Relaxed structures: C2/c CaGa4O7(20-1) on P63/mmc MoSe2(0001)

1 cell of CaGa4O7(20-1) on 7 of MoSe2(0001), with [112] along [5-4-10]; the film is strained by +1.8% and −4.0% in the plane and +1.1% along its normal. The learned potential PET-MAD placed the film on the substrate, for up to three pairs of terminations. DFT then relaxed up to 6 Å on each side of the interface, with the rest of the substrate held and the rest of the film rigid, and the same atoms of each slab alone.

The interface (8 Ca, 32 Ga, 28 Mo, 56 O and 56 Se atoms), relaxed in r2SCAN+rVV10:
180
Lattice="-1.655 8.5995 0 -6.6199 -5.733 0 0 0 60.48" pbc="T T F"
Se -6.615 -1.911 7.887
Se -3.305 -1.911 7.887
Se -4.96 0.955 7.887
Se -1.65 0.955 7.887
Se -6.615 3.822 7.887
Se -3.305 3.822 7.887
Se -1.65 6.688 7.887
Mo -6.617 -3.823 9.541
Mo -4.962 -0.956 9.541
Mo -1.652 -0.956 9.541
Mo -6.617 1.91 9.541
Mo -3.307 1.91 9.541
Mo -4.962 4.777 9.541
Mo -1.652 4.777 9.541
Se -6.617 -1.912 11.19
Se -3.307 -1.912 11.19
Se -4.962 0.954 11.19
Se -1.653 0.954 11.19
Se -6.617 3.821 11.19
Se -3.308 3.821 11.19
Se -1.653 6.687 11.19
Se -6.62 -3.822 14.475
Se -4.965 -0.955 14.475
Se -1.655 -0.956 14.475
Se -6.62 1.911 14.475
Se -3.31 1.911 14.475
Se -4.965 4.777 14.475
Se -1.655 4.777 14.475
Mo -6.62 -1.911 16.135
Mo -3.31 -1.911 16.135
Mo -4.965 0.956 16.135
Mo -1.655 0.955 16.135
Mo -6.62 3.822 16.135
Mo -3.31 3.822 16.135
Mo -1.655 6.689 16.135
Se -6.62 -3.822 17.794
Se -4.965 -0.955 17.794
Se -1.655 -0.956 17.794
Se -6.62 1.911 17.794
Se -3.31 1.911 17.794
Se -4.965 4.777 17.794
Se -1.655 4.777 17.794
Se -6.62 -1.911 21.038
Se -3.31 -1.911 21.038
Se -4.965 0.956 21.038
Se -1.655 0.955 21.038
Se -6.62 3.822 21.038
Se -3.31 3.822 21.038
Se -1.655 6.689 21.038
Mo -6.62 -3.822 22.697
Mo -4.965 -0.955 22.697
Mo -1.655 -0.956 22.697
Mo -6.62 1.911 22.697
Mo -3.31 1.911 22.697
Mo -4.965 4.777 22.697
Mo -1.655 4.777 22.697
Se -6.62 -1.911 24.357
Se -3.31 -1.911 24.357
Se -4.965 0.956 24.357
Se -1.655 0.955 24.357
Se -6.62 3.822 24.357
Se -3.31 3.822 24.357
Se -1.655 6.689 24.357
Se -6.634 -3.881 27.638
Se -4.999 -1.018 27.62
Se -1.672 -1.013 27.642
Se -6.653 1.857 27.65
Se -3.331 1.856 27.62
Se -5.005 4.723 27.626
Se -1.676 4.724 27.63
Mo -6.648 -1.976 29.294
Mo -3.348 -1.968 29.28
Mo -4.989 0.889 29.274
Mo -1.671 0.91 29.288
Mo -6.642 3.769 29.312
Mo -3.343 3.776 29.273
Mo -1.679 6.614 29.305
Se -4.996 -1.016 30.94
Se -1.686 -1.006 30.932
Se -3.345 1.865 30.904
Se -4.984 4.74 30.943
Se -6.645 -3.875 30.97
Se -6.628 1.825 30.964
Se -1.692 4.701 30.959
O -1.957 1.781 33.549
O -5.127 3.258 33.684
O -4.222 -2.309 33.848
O -4.453 0.64 33.817
Ga -6.166 1.106 33.77
Ca -2.518 -0.717 33.927
Ga -3.638 2.296 34.011
O -6.849 -0.705 34.098
O -3.3 5.721 34.383
O -7.67 1.765 34.474
Ga -4.929 4.879 34.554
Ga -5.648 -1.871 34.877
Ga -1.662 5.786 35.094
Ga -1.445 1.9 35.322
O -6.394 -3.36 35.643
O -1.684 0.145 35.845
O -3.019 2.829 35.794
Ca -7.271 3.128 36.319
O -5.42 4.559 36.295
O -4.88 -1.22 36.494
O -1.1 5.549 36.807
O -5.551 1.712 36.911
Ga -4.004 -2.618 37.422
Ga -5.96 0.009 37.406
Ga -4.011 2.564 37.362
Ga -2.005 -0.176 37.616
O -2.476 -1.865 38.021
O -0.244 -0.147 38.168
O -2.952 1.261 38.337
O -4.069 3.855 38.661
Ca -2.355 5.369 38.657
O -4.913 -3.266 38.934
O -5.802 -0.407 39.174
O -1.243 3.442 39.374
Ga -6.113 -2.115 39.811
Ga -5.447 4.113 39.834
Ga -2.23 2.035 39.895
Ga -8.185 2.531 39.918
O -6.434 2.704 40.35
O -1.877 6.556 40.556
O -1.109 0.816 40.796
Ca -5.321 0.78 41.073
O -3.607 2.295 41.069
O -4.716 4.946 41.338
O -5.742 -2.31 41.595
O -3.561 -0.581 41.777
Ga -4.001 -2.286 42.218
Ga -2.027 0.187 42.298
Ga -3.674 3.68 42.257
Ga -1.701 6.152 42.334
O -2.139 4.446 42.775
O -6.581 0.444 42.958
O -2.642 7.518 43.216
Ca -6.999 -2.646 43.481
O -2.093 1.573 43.485
O -4.592 3.051 43.758
O -3.826 -2.689 43.997
O -5.887 -4.573 44.198
Ga -5.792 4.202 44.635
Ga -6.209 0.249 44.742
Ga -3.47 1.831 44.658
Ga -1.909 8.352 44.719
O -4.457 0.422 45.174
O -6.521 -1.459 45.379
O -7.407 1.4 45.62
Ca -3.345 -1.502 45.897
O -1.631 0.012 45.893
O -2.74 2.664 46.162
O -5.465 3.992 46.418
O -3.251 5.738 46.541
Ga -3.719 4.04 46.975
Ga -6.299 -1.869 47.149
Ga -1.692 1.422 47.069
Ga -1.714 6.463 47.09
O -6.756 -3.582 47.593
O -4.586 -1.725 47.777
O -7.265 -0.51 47.977
Ca -6.659 3.692 48.476
O -1.652 7.625 48.535
O -2.573 0.783 48.584
O -3.536 3.629 48.717
O -5.578 1.753 49.224
Ga -3.789 1.939 49.422
Ga -6.79 0.455 49.505
Ga -4.26 -1.982 49.577
Ga -1.423 -0.39 49.581
O -4.275 -3.686 50.127
O -2.538 -1.654 50.13
O -5.513 -0.847 50.416
Ca -3.704 4.798 50.631
O -1.382 5.647 50.841
O -0.606 0.582 50.866
O -3.177 2.386 51.12
Ga -6.848 -1.288 51.532
Ga -1.518 1.891 51.571
O -0.675 3.122 52.582

The strained slab of C2/c CaGa4O7(20-1) alone (8 Ca, 32 Ga and 56 O atoms), relaxed in r2SCAN+rVV10:
96
Lattice="-1.655 8.5995 0 -6.6199 -5.733 0 0 0 33.6" pbc="T T F"
O -1.854 1.823 7.258
O -5.063 3.277 7.476
Ca -2.466 -0.683 7.633
O -4.33 0.704 7.551
O -4.149 -2.272 7.654
Ga -3.519 2.372 7.664
Ga -5.985 1.2 7.899
O -6.731 -0.61 7.996
O -3.238 5.755 8.143
O -7.602 1.824 8.317
Ga -4.864 4.904 8.333
Ga -5.591 -1.876 8.662
Ga -1.62 5.834 8.884
Ga -1.408 1.91 9.054
O -6.362 -3.352 9.421
O -2.957 2.875 9.521
O -1.678 0.162 9.586
Ca -7.253 3.187 10.137
O -5.363 4.565 10.077
O -4.848 -1.222 10.292
O -5.49 1.68 10.523
O -1.091 5.601 10.613
Ga -3.984 2.594 11.062
Ga -3.971 -2.611 11.205
Ga -5.94 0.012 11.167
Ga -2.005 -0.156 11.356
O -2.453 -1.844 11.806
O -0.25 -0.105 11.936
O -2.961 1.278 12.076
O -4.071 3.845 12.419
Ca -2.357 5.359 12.415
O -4.915 -3.276 12.692
O -5.804 -0.417 12.931
O -1.245 3.433 13.132
Ga -6.115 -2.125 13.569
Ga -5.449 4.104 13.592
Ga -2.232 2.025 13.653
Ga -8.187 2.521 13.675
O -6.436 2.694 14.108
O -1.879 6.547 14.313
O -1.111 0.806 14.554
Ca -5.323 0.77 14.831
O -3.609 2.285 14.827
O -4.718 4.936 15.096
O -5.744 -2.319 15.352
O -3.563 -0.59 15.535
Ga -4.003 -2.296 15.976
Ga -3.676 3.67 16.014
Ga -2.029 0.177 16.056
Ga -1.703 6.142 16.092
O -2.141 4.436 16.533
O -6.583 0.435 16.716
O -2.644 7.508 16.974
Ca -7.001 -2.656 17.238
O -2.095 1.563 17.243
O -4.594 3.042 17.515
O -3.828 -2.699 17.755
O -5.889 -4.582 17.956
Ga -3.472 1.822 18.416
Ga -5.794 4.192 18.393
Ga -6.211 0.239 18.499
Ga -1.911 8.342 18.477
O -4.459 0.412 18.932
O -6.523 -1.469 19.137
O -7.409 1.391 19.378
Ca -3.347 -1.511 19.654
O -1.633 0.003 19.651
O -2.742 2.654 19.92
O -5.467 3.982 20.176
O -3.253 5.728 20.299
Ga -3.721 4.031 20.733
Ga -1.694 1.412 20.827
Ga -1.716 6.453 20.848
Ga -6.301 -1.878 20.907
O -6.758 -3.591 21.351
O -4.588 -1.734 21.535
O -7.267 -0.52 21.734
Ca -6.661 3.682 22.233
O -2.575 0.774 22.342
O -1.654 7.616 22.293
O -3.538 3.619 22.475
O -5.58 1.743 22.982
Ga -3.791 1.929 23.18
Ga -4.262 -1.992 23.335
Ga -1.425 -0.4 23.339
Ga -6.792 0.445 23.263
O -4.277 -3.696 23.885
O -2.54 -1.663 23.888
O -5.515 -0.857 24.174
Ca -3.706 4.788 24.389
O -0.608 0.572 24.624
O -1.384 5.637 24.599
O -3.179 2.376 24.878
Ga -6.85 -1.298 25.29
Ga -1.52 1.882 25.329
O -0.677 3.112 26.34
